Computed properties of Zr4CoNiGe2Si2 (Cm)

Zr4CoNiGe2Si2 was modelled from Zr2NiGeSi (C2/m; itself a constructed crystal) by replacing 50% of the Ni by Pt in an ordered pattern, then replacing Pt by Co.

How was it computed?
The geometry is from r2SCAN (our DFT code, 500 eV cutoff) under symmetry constraints. Values from the hybrid HSE06 (our DFT code) and the machine-learned potential PET-OMat-S follow a separate relaxation.

Computing times, on virtual CPUs of a shared AMD EPYC server
Method | k-points | One run
r2SCAN (our DFT code) | 10×10×4 | 4.2 min on 1 CPU
r2SCAN (VASP) | 10×10×4 | not given
r2SCAN+rVV10 (our DFT code) | 10×10×4 | 81 s on 2 CPUs
HSE06 (our DFT code) | 10×10×4 | 1.9 min on 12 CPUs
PET-OMat-S | n/a | under 1 s on 1 CPU
One run is the wall time to compute the 10-atom cell from scratch, at fixed geometry with those k-points, plus any analysis of its bands, orbitals and charges, which differs between methods.

The properties listed below are for a state with no moment on Co or Ni. HSE06 tends to make a metal's bands too wide and its moments too large, so a GGA is often nearer to measurement. The density of states is a broadened average over interpolated bands, and can be 20% or more from the value at the Fermi level itself.

What does the calculation predict?
Property | r2SCAN | HSE06 | PET-OMat-S
Formation energy (eV/atom) | −0.885 | −0.882 | −0.852
Volume per atom (Å³) | 16.33 | 16.19 | 16.51
Bulk modulus (GPa) | n/a | n/a | 144
Density of states at E_F (states/eV per atom) | 0.54 | 0.40 | n/a

It has no band gap in r2SCAN, and the states at the Fermi level are mainly Zr d and Co d. It has none in HSE06 either.

What is known of its stability?
At 0 K, PET-OMat-S finds no imaginary vibration in a supercell of 40 atoms.

Where are the atoms?
The crystal is monoclinic (Cm). Its primitive cell in extended XYZ format, in Å:
10
Lattice="-1.9437 -4.9986 -0.0083 1.9437 -4.9986 -0.0083 0 4.5605 8.413" pbc="T T T"
Si 0 -1.62 3.634
Si 0 -3.837 4.79
Co 0 0.102 5.22
Ni 0 -5.544 3.151
Ge 0 -4.253 1.036
Ge 0 -1.158 7.356
Zr 0 -8.482 2.756
Zr 0 3.045 5.663
Zr 0 -1.421 0.872
Zr 0 -4.014 7.505